Relaxed structures: P42/mnm CrO2(100) on Pm-3m Mg3NF3(100)

4 cells of CrO2(100) on 3 of Mg3NF3(100), with [001] along [011]; the film is strained by +1.5% and +0.7% in the plane and −1.2% along its normal. The learned potential PET-MAD placed the film on the substrate, for up to three pairs of terminations. DFT then relaxed up to 6 Å on each side of the interface, with the rest of the substrate held and the rest of the film rigid, and the same atoms of each slab alone.

The strained slab of P42/mnm CrO2(100) alone (24 Cr and 48 O atoms), relaxed in r2SCAN+rVV10:
72
Lattice="4.1812 4.1812 0 -8.3625 4.1812 0 0 0 25.92" pbc="T T F"
O -0.133 2.234 6.652
O -5.36 3.28 6.652
O 1.957 4.325 6.652
O -3.269 5.37 6.652
Cr -0.812 0.825 7.572
Cr 1.279 2.915 7.572
Cr -3.948 3.961 7.572
Cr -1.857 6.051 7.572
O 1.004 1.095 8.302
O -4.222 2.141 8.302
O 3.095 3.186 8.302
O -2.131 4.231 8.302
O -1.668 1.674 8.851
O 0.423 3.764 8.851
O -4.804 4.81 8.851
O -2.713 6.9 8.851
Cr -1.276 3.37 9.724
Cr -6.502 4.415 9.724
Cr 0.815 5.461 9.724
Cr -4.411 6.506 9.724
O -2.931 2.938 10.539
O -0.841 5.028 10.539
O -6.067 6.074 10.539
O -3.976 8.164 10.539
O -0.32 2.418 11.029
O -5.546 3.463 11.029
O 1.771 4.509 11.029
O -3.456 5.554 11.029
Cr -0.755 0.761 11.889
Cr 1.336 2.852 11.889
Cr -3.891 3.897 11.889
Cr -1.8 5.988 11.889
O 0.911 1.186 12.731
O -4.315 2.232 12.731
O 3.002 3.277 12.731
O -2.225 4.322 12.731
O -1.702 1.709 13.189
O 0.389 3.8 13.189
O -4.838 4.845 13.189
O -2.747 6.936 13.189
Cr -1.276 3.373 14.049
Cr -6.502 4.419 14.049
Cr 0.815 5.464 14.049
Cr -4.412 6.509 14.049
O -2.94 2.947 14.908
O -0.849 5.037 14.908
O -6.076 6.083 14.908
O -3.985 8.173 14.908
O -0.327 2.424 15.367
O -5.553 3.47 15.367
O 1.764 4.515 15.367
O -3.463 5.56 15.367
Cr -0.753 0.76 16.226
Cr 1.338 2.851 16.226
Cr -3.889 3.896 16.226
Cr -1.798 5.987 16.226
O 0.911 1.186 17.086
O -4.315 2.232 17.086
O 3.002 3.277 17.086
O -2.225 4.322 17.086
O -1.702 1.709 17.544
O 0.389 3.8 17.544
O -4.838 4.845 17.544
O -2.747 6.936 17.544
Cr -1.276 3.373 18.404
Cr -6.502 4.419 18.404
Cr 0.815 5.464 18.404
Cr -4.412 6.509 18.404
O -2.94 2.947 19.264
O -0.849 5.037 19.264
O -6.076 6.083 19.264
O -3.985 8.173 19.264

The interface (24 Cr, 45 F, 45 Mg, 15 N and 48 O atoms), relaxed in r2SCAN+rVV10:
177
Lattice="4.1812 4.1812 0 -8.3625 4.1812 0 0 0 48" pbc="T T F"
F -4.186 4.178 7.145
F -0.005 4.178 7.145
F 4.177 4.178 7.145
N -2.096 2.088 7.394
Mg -0.005 2.087 7.355
N 2.085 2.088 7.394
Mg -6.277 4.178 7.356
Mg -2.096 4.178 7.356
Mg 2.085 4.178 7.356
Mg -4.186 6.269 7.355
N -2.096 6.269 7.394
Mg -0.005 6.269 7.355
Mg -2.095 2.088 9.486
F -0.003 2.087 9.492
Mg 2.086 2.088 9.486
F -6.277 4.179 9.493
F -2.095 4.179 9.493
F 2.086 4.179 9.493
F -4.184 6.269 9.492
Mg -2.095 6.269 9.486
F -0.003 6.269 9.492
F 0 0 11.599
N -2.091 2.09 11.595
Mg -0.001 2.089 11.588
N 2.09 2.089 11.595
Mg -6.272 4.18 11.586
F -4.182 4.181 11.599
Mg -2.091 4.18 11.586
F 0 4.181 11.599
Mg 2.09 4.18 11.586
Mg -4.182 6.27 11.588
N -2.091 6.271 11.595
Mg -0.001 6.27 11.588
F -4.181 2.091 13.689
Mg -2.091 2.091 13.689
F 0 2.091 13.689
Mg 2.091 2.091 13.689
F -6.272 4.181 13.689
F -2.091 4.181 13.689
F 2.091 4.181 13.689
F -4.181 6.272 13.689
Mg -2.091 6.272 13.689
F 0 0 15.78
Mg -4.181 2.091 15.78
N -2.091 2.091 15.78
Mg 0 2.091 15.78
N 2.091 2.091 15.78
Mg -6.272 4.181 15.78
F -4.181 4.181 15.78
Mg -2.091 4.181 15.78
F 0 4.181 15.78
Mg 2.091 4.181 15.78
Mg -4.181 6.272 15.78
N -2.091 6.272 15.78
F -4.181 2.091 17.871
Mg -2.091 2.091 17.871
F 0 2.091 17.871
Mg 2.091 2.091 17.871
F -6.272 4.181 17.871
F -2.091 4.181 17.871
F 2.091 4.181 17.871
F -4.181 6.272 17.871
Mg -2.091 6.272 17.871
F 0 0 19.961
Mg -4.181 2.091 19.961
N -2.091 2.091 19.961
Mg 0 2.091 19.961
N 2.091 2.091 19.961
Mg -6.272 4.181 19.961
F -4.181 4.181 19.961
Mg -2.091 4.181 19.961
F 0 4.181 19.961
Mg 2.091 4.181 19.961
Mg -4.181 6.272 19.961
N -2.091 6.272 19.961
F -4.224 2.115 22.029
Mg -2.058 2.057 22.047
F -2.115 4.223 22.029
Mg -2.12 6.3 21.994
F 0.019 2.079 22.064
F -6.292 4.161 22.116
F 2.102 4.162 22.064
Mg -6.26 6.26 22.126
F -4.162 6.291 22.115
F -0.06 4.241 24.035
Mg -4.171 2.131 24.069
N -2.118 2.117 24.098
F -4.228 4.227 24.115
Mg -2.132 4.17 24.068
N -2.146 6.325 24.1
Mg -0.051 2.13 24.226
Mg 2.051 4.231 24.227
F -0.006 0.005 24.255
N 2.048 2.132 24.278
Mg -6.296 4.245 24.41
Mg -4.246 6.295 24.414
F -2.132 4.308 25.997
F -0.122 6.311 26
Mg -2.233 2.234 26.252
F -0.16 2.249 26.255
F 1.934 4.339 26.257
Mg 1.867 2.311 26.387
F -6.245 4.033 26.391
F -4.038 6.247 26.399
Mg -1.998 6.181 26.665
O -2.843 2.848 28.163
O 2.027 2.141 28.322
O -1.158 5.339 28.324
O -0.03 0.04 28.364
Cr -1.648 3.776 29.286
Cr -6.947 4.84 29.282
Cr 0.407 5.825 29.286
Cr -4.832 6.941 29.274
O 0.121 4.056 29.895
O -5.124 5.122 29.96
O -3.041 7.23 29.981
O -2.03 2.031 30.144
O -4.637 2.576 30.484
O -2.579 4.641 30.482
O 0.568 1.511 30.552
O 2.669 3.614 30.551
Cr -1.125 1.123 31.438
Cr 1.006 3.178 31.449
Cr -4.241 4.24 31.415
Cr -2.17 6.354 31.395
O -5.91 3.816 32.223
O -3.815 5.911 32.22
O -0.66 2.778 32.251
O 1.403 4.843 32.251
O -0.152 0.152 32.721
O 1.947 2.235 32.722
O -3.284 3.285 32.706
O -1.201 5.381 32.691
Cr -1.634 3.729 33.578
Cr -6.859 4.764 33.583
Cr 0.452 5.816 33.579
Cr -4.763 6.86 33.583
O -2.059 2.059 34.423
O 0.032 4.15 34.423
O -5.195 5.195 34.423
O -3.104 7.286 34.423
O 0.555 1.537 34.881
O -4.672 2.582 34.881
O 2.645 3.627 34.881
O -2.581 4.673 34.881
Cr -1.11 1.11 35.741
Cr 0.981 3.201 35.741
Cr -4.246 4.246 35.741
Cr -2.155 6.337 35.741
O -0.683 2.774 36.6
O -5.91 3.82 36.6
O 1.407 4.865 36.6
O -3.819 5.91 36.6
O -0.161 0.161 37.059
O 1.93 2.252 37.059
O -3.297 3.297 37.059
O -1.206 5.388 37.059
Cr -1.632 3.723 37.919
Cr -6.859 4.769 37.919
Cr 0.458 5.814 37.919
Cr -4.768 6.859 37.919
O -2.059 2.059 38.778
O 0.032 4.15 38.778
O -5.195 5.195 38.778
O -3.104 7.286 38.778
O 0.555 1.537 39.236
O -4.672 2.582 39.236
O 2.645 3.627 39.236
O -2.581 4.673 39.236
Cr -1.11 1.11 40.096
Cr 0.981 3.201 40.096
Cr -4.246 4.246 40.096
Cr -2.155 6.337 40.096
O -0.683 2.774 40.956
O -5.91 3.82 40.956
O 1.407 4.865 40.956
O -3.819 5.91 40.956
